Relaxed structures: P-43m Cu3NbSe4(110) on Fm-3m RbCl(110)

2 cells of Cu3NbSe4(110) on 3 of RbCl(110), with [1-10] along [1-1-2]; the film is strained by +0.9% and +0.9% in the plane and −0.4% along its normal. The learned potential PET-MAD placed the film on the substrate, for up to three pairs of terminations. DFT then relaxed up to 6 Å on each side of the interface, with the rest of the substrate held and the rest of the film rigid, and the same atoms of each slab alone.

The interface (24 Cl, 36 Cu, 12 Nb, 24 Rb and 48 Se atoms), relaxed in r2SCAN+rVV10:
144
Lattice="4.634 6.5535 0 -9.268 6.5535 0 0 0 56" pbc="T T F"
Rb -2.323 3.276 7.165
Rb 2.311 3.276 7.165
Cl -6.942 6.552 7.159
Cl -2.308 6.552 7.159
Cl 2.326 6.552 7.159
Rb -2.323 9.83 7.165
Cl -4.637 3.28 9.349
Cl -0.003 3.28 9.349
Cl -4.637 9.834 9.349
Rb -9.263 6.558 9.38
Rb -4.629 6.558 9.38
Rb 0.005 6.558 9.38
Rb -2.317 3.277 11.726
Rb 2.317 3.277 11.726
Cl -6.951 6.553 11.726
Cl -2.317 6.553 11.726
Cl 2.317 6.553 11.726
Rb -2.317 9.83 11.726
Rb 0 0 14.043
Cl -4.634 3.277 14.043
Cl 0 3.277 14.043
Rb -4.634 6.553 14.043
Rb 0 6.553 14.043
Cl -4.634 9.83 14.043
Rb -2.317 3.277 16.36
Rb 2.317 3.277 16.36
Cl -6.951 6.553 16.36
Cl -2.317 6.553 16.36
Cl 2.317 6.553 16.36
Rb -2.317 9.83 16.36
Rb 0 0 18.677
Cl -4.634 3.277 18.677
Cl 0 3.277 18.677
Rb -4.634 6.553 18.677
Rb 0 6.553 18.677
Cl -4.634 9.83 18.677
Rb -2.326 3.256 20.928
Rb 2.309 3.273 20.965
Cl 2.288 6.544 21.019
Rb -2.148 9.815 21.005
Cl -6.961 6.52 21.087
Cl -2.434 6.574 21.051
Cl -0.061 3.126 23.004
Cl -4.495 9.975 23.05
Rb -0.089 6.198 23.208
Rb -0.055 0.119 23.475
Cl -4.3 3.548 23.453
Rb -4.86 6.709 23.505
Se -2.265 8.088 25.148
Cu -3.705 10.064 25.104
Se 2.27 4.856 25.187
Cu -0.06 8.964 25.288
Nb -5.773 10.568 27.028
Se -1.083 4.851 27.106
Nb -1.11 7.255 27.131
Se -5.753 8.122 27.051
Se 1.203 8.138 27.083
Se -3.412 11.375 27.062
Cu 1.202 5.654 27.165
Cu -3.477 8.901 27.291
Se 0.078 1.531 29.037
Se -4.565 4.815 29.042
Cu -6.87 8.912 29.042
Se 2.402 4.8 29.1
Cu -2.252 5.618 29.071
Cu 0.04 8.927 29.072
Cu -4.611 12.192 29.084
Se -2.243 8.065 29.155
Cu -1.08 2.342 31.034
Nb -3.394 3.984 31.029
Se -1.085 4.799 31.03
Cu -5.714 5.619 31.034
Nb -8.028 7.26 31.029
Se -5.719 8.076 31.03
Se 1.239 8.087 31.033
Se -3.395 11.364 31.033
Se 0.085 1.528 33.025
Se -4.549 4.805 33.025
Se 2.401 4.803 32.993
Cu -2.245 5.629 33.01
Se -2.233 8.08 32.993
Cu -6.879 8.905 33.01
Cu 0.071 8.908 33.01
Cu -4.563 12.185 33.01
Se -1.078 4.81 34.991
Cu 1.237 5.619 34.992
Nb -1.077 7.26 34.988
Se -5.712 8.087 34.991
Se 1.232 8.076 34.988
Cu -3.397 8.896 34.992
Nb -5.711 10.537 34.988
Se -3.402 11.353 34.988
Se 0.084 1.526 36.951
Se -4.55 4.803 36.951
Se 2.402 4.805 36.983
Cu -2.246 5.631 36.969
Se -2.232 8.082 36.983
Cu -6.88 8.908 36.969
Cu 0.072 8.905 36.969
Cu -4.562 12.182 36.969
Nb -3.394 3.984 38.946
Se -1.085 4.799 38.946
Nb -8.028 7.26 38.946
Se -5.719 8.076 38.946
Se 1.239 8.087 38.949
Se -3.395 11.364 38.949
Cu -1.08 2.342 38.951
Cu -5.714 5.619 38.951
Se 0.085 1.528 40.942
Se -4.549 4.805 40.942
Se 2.401 4.803 40.91
Cu -2.245 5.629 40.927
Se -2.233 8.08 40.91
Cu -6.879 8.905 40.927
Cu 0.071 8.908 40.927
Cu -4.563 12.185 40.927
Se -1.078 4.81 42.908
Cu 1.237 5.619 42.909
Nb -1.077 7.26 42.904
Se -5.712 8.087 42.908
Se 1.232 8.076 42.905
Cu -3.397 8.896 42.909
Nb -5.711 10.537 42.904
Se -3.402 11.353 42.905
Cu -2.305 5.635 44.846
Cu -6.939 8.911 44.846
Se 0.066 1.483 44.879
Se -4.568 4.76 44.879
Se 2.396 4.806 44.895
Se -2.238 8.083 44.895
Cu 0.1 8.866 44.911
Cu -4.534 12.143 44.911
Cu -1.064 2.376 46.844
Se -1.042 4.837 46.755
Cu -5.698 5.652 46.844
Se -5.676 8.114 46.755
Nb -3.401 3.979 46.887
Nb -8.035 7.256 46.887
Se 1.272 8.128 46.895
Se -3.362 11.405 46.895
Cu -2.381 5.866 48.351
Cu -7.015 9.142 48.351
Se 0.156 1.769 48.847
Se -4.478 5.046 48.847

The strained slab of P-43m Cu3NbSe4(110) alone (36 Cu, 12 Nb and 48 Se atoms), relaxed in r2SCAN+rVV10:
96
Lattice="4.634 6.5535 0 -9.268 6.5535 0 0 0 38.4" pbc="T T F"
Se -1.943 7.949 7.143
Se 2.256 4.825 7.518
Cu 0.103 8.804 7.729
Cu -2.501 9.765 8.344
Nb -5.812 10.598 9.396
Se -1.136 4.884 9.46
Cu 1.147 5.632 9.484
Nb -1.14 7.284 9.468
Se -5.748 8.161 9.533
Se -3.459 11.484 9.518
Se 1.246 8.067 9.594
Cu -3.717 9.084 10.301
Se 0.083 1.52 11.489
Se -4.549 4.799 11.479
Se 2.346 4.832 11.467
Cu -2.215 5.588 11.472
Cu 0.059 8.905 11.507
Cu -6.87 8.951 11.494
Se -2.166 7.995 11.624
Cu -4.639 12.156 11.556
Cu -1.065 2.338 13.474
Nb -3.379 3.979 13.47
Se -1.07 4.795 13.47
Cu -5.699 5.615 13.474
Nb -8.013 7.256 13.47
Se -5.704 8.072 13.47
Se 1.254 8.083 13.473
Se -3.38 11.359 13.473
Se 2.416 4.798 15.433
Se -2.218 8.075 15.433
Se 0.1 1.524 15.465
Se -4.534 4.8 15.465
Cu -2.23 5.624 15.451
Cu -6.864 8.901 15.451
Cu 0.086 8.904 15.451
Cu -4.548 12.181 15.451
Se -1.063 4.806 17.431
Cu 1.252 5.615 17.433
Nb -1.062 7.256 17.428
Se -5.697 8.083 17.431
Se 1.247 8.072 17.428
Cu -3.382 8.891 17.433
Nb -5.696 10.533 17.428
Se -3.387 11.348 17.428
Se 0.099 1.522 19.392
Se -4.535 4.798 19.392
Se 2.417 4.8 19.424
Cu -2.231 5.627 19.409
Se -2.217 8.077 19.424
Cu -6.865 8.904 19.409
Cu 0.087 8.901 19.409
Cu -4.547 12.178 19.409
Cu -1.065 2.338 21.391
Nb -3.379 3.979 21.386
Se -1.07 4.795 21.387
Cu -5.699 5.615 21.391
Nb -8.013 7.256 21.386
Se -5.704 8.072 21.387
Se 1.254 8.083 21.39
Se -3.38 11.359 21.39
Se 0.1 1.524 23.382
Se -4.534 4.8 23.382
Se 2.416 4.798 23.35
Cu -2.23 5.624 23.367
Se -2.218 8.075 23.35
Cu -6.864 8.901 23.367
Cu 0.086 8.904 23.367
Cu -4.548 12.181 23.367
Se -1.063 4.806 25.348
Cu 1.252 5.615 25.349
Nb -1.062 7.256 25.345
Se -5.697 8.083 25.348
Se 1.247 8.072 25.345
Cu -3.382 8.891 25.349
Nb -5.696 10.533 25.345
Se -3.387 11.348 25.345
Se 0.081 1.479 27.319
Se -4.553 4.756 27.319
Se 2.411 4.802 27.336
Cu -2.29 5.63 27.287
Se -2.223 8.079 27.336
Cu -6.924 8.907 27.287
Cu 0.115 8.861 27.351
Cu -4.519 12.138 27.351
Se -1.027 4.833 29.195
Se -5.661 8.11 29.195
Cu -1.049 2.371 29.284
Nb -3.386 3.975 29.327
Cu -5.683 5.648 29.284
Nb -8.02 7.252 29.327
Se 1.287 8.124 29.335
Se -3.347 11.401 29.335
Cu -2.366 5.861 30.791
Cu -7 9.138 30.791
Se 0.171 1.765 31.288
Se -4.463 5.041 31.288
